Relaxed structures: amorphous Co54Fe26B15Ta5

A learned potential made each cell by melting and quenching, and DFT then relaxed it at 0 K.

A cell of the glass, with its volume free (15 B, 54 Co, 26 Fe and 5 Ta atoms), relaxed in r2SCAN:
100
Lattice="10.2244 0 0 0 10.2244 0 0 0 10.2244" pbc="T T T"
Co 8.122 0.786 0.007
Fe 5.667 5.834 0.065
Fe 3.132 6.385 0.182
Co 5.758 9.612 0.435
B 6.684 7.635 0.498
Co 0.951 8.793 0.523
Co 1.967 2.529 0.801
Fe 4.188 3.956 0.926
Co 3.415 8.785 0.868
Co 0.384 0.949 1.12
Co 6.864 3.982 1.136
B 9.378 9.641 1.081
Co 9.126 2.724 1.171
B 2.169 0.048 1.321
Fe 4.043 1.235 1.339
Co 1.732 4.663 1.628
Co 9.366 7.455 1.662
Co 6.543 1.393 1.944
Co 1.544 6.972 1.873
Co 5.261 7.423 2.005
B 5.485 5.224 2.109
Fe 7.28 6.249 2.119
Ta 9.565 5.049 2.27
Ta 7.411 9.154 2.266
B 3.395 7.565 2.487
Co 3.636 5.593 2.734
Co 8.892 0.904 2.775
Co 4.701 9.697 2.846
Co 2.988 3.173 2.867
Co 2.138 1.048 2.988
Co 5.35 3.205 3.044
Fe 7.851 3.152 3.112
Co 2.215 8.999 3.106
Fe 10.132 9.135 3.07
Co 0.401 2.76 3.276
B 4.214 1.503 3.535
B 7.75 5.111 3.927
Co 0.464 6.83 3.889
B 2.422 6.844 3.88
Fe 8.389 7.134 4.033
Co 6.334 0.779 4.147
Co 5.866 5.832 4.115
Co 6.367 8.305 4.281
Co 4.108 7.761 4.378
Co 1.64 4.734 4.461
Fe 3.994 4.322 4.664
Fe 0.592 0.417 4.848
Fe 8.802 1.992 4.908
Co 8.327 9.836 4.885
Fe 3.539 10.219 4.924
Fe 2.484 2.206 4.993
Fe 9.464 4.526 5.021
B 9.861 8.347 5.029
Co 6.756 3.646 5.168
Co 1.742 8.397 5.36
Fe 4.924 2.149 5.542
Co 0.584 2.898 6.036
Co 7.686 5.73 6.053
Fe 2.853 6.274 6.119
Co 0.202 6.584 6.222
Co 5.572 7.114 6.197
Co 7.996 7.994 6.209
Co 5.865 9.562 6.187
Co 7.056 1.309 6.373
Fe 5.171 4.867 6.53
B 1.13 4.734 6.55
Co 3.73 8.668 6.649
Co 10.146 9.098 6.802
Co 2.988 3.506 6.886
Fe 1.775 0.352 7.024
Co 8.311 3.266 7.017
Co 9.493 1.21 7.088
Co 3.987 0.986 7.372
Co 5.789 2.894 7.771
Fe 9.564 5 7.906
Fe 8.15 9.756 7.851
Fe 6.809 5.208 8.169
Co 4.102 6.836 8.179
Co 9.188 7.329 8.188
B 7.631 1.666 8.328
Co 1.78 5.494 8.271
Ta 1.688 8.085 8.285
Co 6.074 0.317 8.416
Ta 6.503 7.843 8.413
Ta 0.948 2.534 8.515
Fe 4.041 4.687 8.662
Co 4.118 9.106 8.797
Co 10.214 0.006 9.05
Fe 3.65 2.488 9.219
Fe 8.065 3.427 9.396
Co 2.336 0.388 9.567
B 4.415 0.618 9.584
B 5.74 3.908 9.57
B 2.273 4.294 9.851
Co 0.133 4.228 10.044
Co 8.389 8.519 10.03
Fe 6.014 1.973 10.058
Co 8.193 5.971 10.085
Fe 0.388 6.5 10.052
B 4.926 7.755 10.112

A cell of the glass, with its volume free (15 B, 54 Co, 26 Fe and 5 Ta atoms), relaxed in r2SCAN:
100
Lattice="10.2202 0 0 0 10.2202 0 0 0 10.2202" pbc="T T T"
Co 4.525 4.838 0.087
B 3.292 6.42 0.125
Fe 8.663 1.135 0.224
Co 5.244 7.277 0.286
Co 8.886 5.104 0.397
Co 0.415 3.413 0.758
B 2.83 0.337 0.924
Fe 1.077 6.113 0.88
Fe 6.632 9.469 0.872
Co 2.658 8.227 1.023
Co 0.773 10.173 1.088
Co 6.37 1.537 1.245
Fe 6.622 5.439 1.19
Co 8.834 9.259 1.625
Co 8.27 3.039 1.692
Fe 2.661 4.231 1.7
Co 5.386 3.573 1.855
Co 8.948 6.848 1.945
Fe 2.032 1.883 2.124
Co 4.129 6.133 2.119
Co 4.634 8.593 2.195
B 7.743 0.595 2.433
Fe 4.472 0.775 2.367
Fe 6.764 7.511 2.401
Co 0.703 7.917 2.401
Co 9.614 1.275 2.601
B 0.337 3.008 2.724
Co 0.168 4.978 2.75
Co 8.015 4.949 2.981
B 1.983 5.834 2.964
Fe 2.37 9.77 2.959
B 0.254 9.776 3.21
Co 4.046 2.929 3.51
Co 2.85 7.543 3.633
Ta 6.783 2.378 3.734
Co 5.736 5.071 3.67
Co 6.447 9.645 3.679
B 2.882 1.285 3.938
Co 8.85 8.663 3.891
Co 1.819 3.58 3.997
B 4.302 9.356 4.001
Co 3.552 5.248 4.31
Fe 5.106 7.329 4.301
Co 9.409 3.209 4.379
Co 0.887 1.113 4.539
B 9.358 5.307 4.551
Fe 7.544 6.823 4.576
Co 8.422 0.731 4.719
Co 0.984 8.424 4.714
Fe 4.867 0.983 4.857
Co 1.155 5.742 4.89
Fe 7.416 4.57 5.203
Fe 2.767 9.75 5.474
Co 3.008 2.174 5.671
Fe 5.068 3.478 5.654
B 8.031 2.702 5.879
Fe 9.616 7.068 5.91
Co 7.441 8.705 5.917
Co 5.144 9.062 5.903
Co 3.018 7.14 5.969
Co 9.84 9.658 6.08
Co 1.13 3.405 6.263
Fe 5.429 6.03 6.375
Co 6.542 1.464 6.456
Co 9.712 1.782 6.505
Co 3.116 4.67 6.494
Fe 9.37 4.519 6.682
Fe 1.534 0.791 7.236
Co 1.309 5.904 7.215
Co 7.716 6.355 7.206
Co 6.875 3.951 7.29
Fe 1.03 8.4 7.384
Fe 8.058 0.111 7.489
Ta 4.331 0.829 7.528
Co 3.462 8.717 7.615
Co 2.708 2.654 7.927
Co 8.892 8.253 8.018
Co 8.194 2.319 8.21
Co 4.667 3.963 8.154
B 5.954 2.407 8.252
Co 4.041 6.345 8.295
Ta 6.068 8.452 8.314
Co 0.212 3.007 8.503
B 8.344 4.46 8.646
Fe 9.775 6.147 8.675
Co 10.057 0.152 8.764
Fe 6.324 5.694 8.9
Co 1.866 7.189 9.115
Co 6.505 0.749 9.151
Ta 2.14 4.575 9.252
Co 2.191 9.695 9.314
B 3.701 8.004 9.439
B 8.112 9.462 9.529
Co 1.63 1.754 9.901
B 8.887 3.208 9.914
Co 6.765 3.457 9.861
Ta 4.192 2.242 10.136
Fe 0.042 8.284 10.098
Fe 4.489 9.802 10.121
Fe 7.82 7.399 10.154

A cell of the glass, with its volume free (15 B, 54 Co, 26 Fe and 5 Ta atoms), relaxed in r2SCAN:
100
Lattice="10.2121 0 0 0 10.2121 0 0 0 10.2121" pbc="T T T"
Ta 6.739 2.398 0.249
Fe 4.914 0.046 0.404
B 0.292 6.795 0.377
Co 1.333 8.584 0.369
Co 1.004 4.917 0.683
B 9.125 5.663 0.663
Co 7.389 9.718 0.82
Co 3.233 6.475 0.854
Fe 7.21 6.906 0.86
Fe 5.028 4.289 1.184
Co 0.132 0.244 1.313
Co 2.656 0.531 1.384
Co 2.613 3.129 1.441
Co 5.158 7.923 1.411
Co 9.263 7.761 1.548
B 2.993 8.474 1.544
Co 9.964 2.956 1.658
Co 7.722 4.636 1.924
Co 4.636 2.016 2.006
B 6.258 0.755 2.09
Fe 8.362 1.219 2.159
B 1.343 1.789 2.172
Co 1.371 6.887 2.221
Co 9.882 5.306 2.692
Fe 6.703 2.723 2.904
Ta 3.005 4.952 2.915
Fe 5.51 6.008 2.945
Co 1.442 9.152 2.886
Fe 6.889 9.012 3.011
Ta 4.339 9.76 3
Co 9.193 9.387 3.105
Co 3.394 7.463 3.389
Fe 7.798 6.645 3.486
Co 2.965 2.112 3.598
Co 0.178 1.238 3.678
Co 8.809 3.153 3.735
Co 1.029 3.54 3.696
B 7.096 4.534 3.879
Co 4.954 3.701 4.02
Fe 10.115 7.418 4.044
Co 5.66 1.118 4.234
Co 2.485 0.099 4.552
Co 8.03 0.743 4.562
Co 1.4 5.77 4.645
Co 5.895 7.652 4.776
Fe 9.007 5.104 5.03
B 6.519 9.581 5.065
Co 8.265 8.476 5.196
Co 3.955 6.189 5.278
Co 3.009 3.979 5.437
Co 6.156 5.393 5.428
Co 2.031 7.95 5.368
Ta 0.198 9.706 5.521
Fe 1.515 2.014 5.595
Fe 6.962 3.013 5.563
Fe 4.489 9.234 5.74
Co 4.118 1.739 5.917
Fe 9.353 2.267 5.883
B 4.999 3.689 6.064
Co 0.66 4.179 6.179
Co 6.471 0.842 6.499
Co 0.012 6.723 6.6
Co 7.759 6.581 6.672
Fe 2.506 0.07 6.823
Co 2.269 5.84 6.931
Fe 6.821 8.751 7.099
B 8.978 8.21 7.202
Co 8.673 0.006 7.285
Co 5.232 7.085 7.31
Co 8.863 4.535 7.419
Co 3.043 8.077 7.42
Co 4.249 4.785 7.539
Fe 2.438 3.096 7.621
Fe 6.537 4.669 7.632
Co 0.562 1.007 7.718
Fe 5.364 2.481 7.837
Fe 7.941 2.39 7.903
B 10.177 2.913 7.883
B 3.572 1.412 8.005
Fe 0.757 8.657 7.987
Co 4.753 9.99 8.058
Co 0.808 4.697 8.489
B 3.536 6.392 8.57
B 6.936 6.606 8.594
Co 6.887 0.398 8.825
Co 9.029 6.643 8.931
Co 1.63 6.702 9.095
Co 2.599 0.072 9.202
B 5.228 3.995 9.297
Fe 6.188 8.401 9.413
Fe 9.01 8.978 9.468
B 0.587 10.184 9.505
Co 5.181 6.072 9.633
Fe 3.731 8.262 9.614
Fe 9.054 1.251 9.731
Co 3.086 4.542 9.66
Co 4.034 2.201 9.816
Fe 9.217 3.745 9.769
Co 7.254 4.874 9.846
Ta 1.281 2.271 9.858

A cell of the glass, with its volume free (15 B, 54 Co, 26 Fe and 5 Ta atoms), relaxed in r2SCAN:
100
Lattice="10.2211 0 0 0 10.2211 0 0 0 10.2211" pbc="T T T"
Co 3.771 0.759 0.226
Fe 6.684 3.338 0.422
Fe 5.329 8.848 0.405
Fe 0.502 8.547 0.534
Fe 6.748 6.741 0.558
B 8.903 7.084 0.557
Fe 1.196 4.425 0.866
Fe 8.765 4.902 0.874
Co 2.321 6.501 0.878
Co 2.977 8.823 0.855
Co 1.298 0.694 0.955
Fe 9.2 0.656 1.14
Co 6.75 0.698 1.195
Fe 4.246 4.883 1.186
B 0.322 2.603 1.553
Co 4.916 2.409 1.692
Co 8.575 8.702 1.709
Fe 2.549 2.629 1.925
Co 8.445 2.8 2.053
Co 4.856 7.006 2.067
Co 6.388 4.698 2.217
Co 4.744 0.089 2.312
Fe 0.026 6.515 2.336
Fe 6.492 8.795 2.573
Co 7.809 6.578 2.691
Co 2.124 7.731 2.75
Co 2.518 0.189 2.922
Co 2.48 5.297 2.905
Fe 0.369 9.366 2.883
B 8.369 4.573 3.073
Co 0.248 4.081 3.192
Co 8.089 0.697 3.279
Fe 0.218 1.566 3.303
B 4.312 1.524 3.633
Fe 6.391 2.333 3.57
Co 4.346 3.728 3.572
Co 4.132 8.483 3.716
Co 2.508 2.228 4.224
Fe 4.623 5.912 4.28
Co 6.791 4.846 4.49
B 0.96 5.644 4.458
Fe 6.482 7.422 4.509
B 2.179 8.884 4.48
Co 5.79 10 4.5
Co 8.55 3.021 4.57
Fe 9.005 5.91 4.621
Ta 8.542 8.956 4.611
Fe 0.502 7.678 4.673
Co 2.656 6.815 4.988
B 9.225 1.066 5.093
Co 3.389 0.136 5.197
Co 2.505 4.453 5.164
Co 0.838 0.018 5.351
Co 0.626 2.483 5.449
Co 4.645 2.217 5.553
Co 7.242 1.129 5.697
B 6.793 3.1 5.738
Co 10.11 4.438 5.974
Co 4.6 8.178 5.995
B 2.473 1.749 6.19
Co 5.164 4.355 6.175
B 0.074 8.527 6.401
Co 6.282 6.393 6.535
Fe 8.573 7.31 6.64
Co 2.145 8.512 6.621
Co 7.795 4.661 6.74
Fe 6.838 8.958 6.688
Co 5.15 0.307 6.778
Co 9.024 10.017 6.919
B 2.459 0.196 7.033
Ta 0.987 6.262 7.031
Ta 8.909 2.353 7.219
Co 2.298 3.602 7.223
Fe 3.784 6.204 7.152
B 0.755 9.842 7.437
B 7.294 0.577 7.676
Co 1.041 1.623 7.655
Fe 6.096 2.526 7.805
B 4.136 3.834 7.83
Fe 3.66 1.563 8.091
Co 4.002 8.955 8.277
Fe 5.975 7.677 8.438
Co 10.171 8.254 8.383
Co 0.26 4.26 8.507
Ta 5.755 5.074 8.823
Fe 8.335 6.321 8.805
Co 8.057 3.982 8.925
Co 5.829 0.092 8.952
Co 2.205 7.526 8.978
Fe 2.677 5.037 9.114
Co 2.022 9.942 9.055
Co 9.964 0.408 9.175
Ta 8.011 9.023 9.435
Co 7.722 1.55 9.453
Co 1.909 2.542 9.713
Co 4.17 3.179 9.752
Co 0.326 6.229 9.786
Co 4.258 6.902 9.849
B 5.563 1.736 9.959
Co 9.767 2.636 9.961
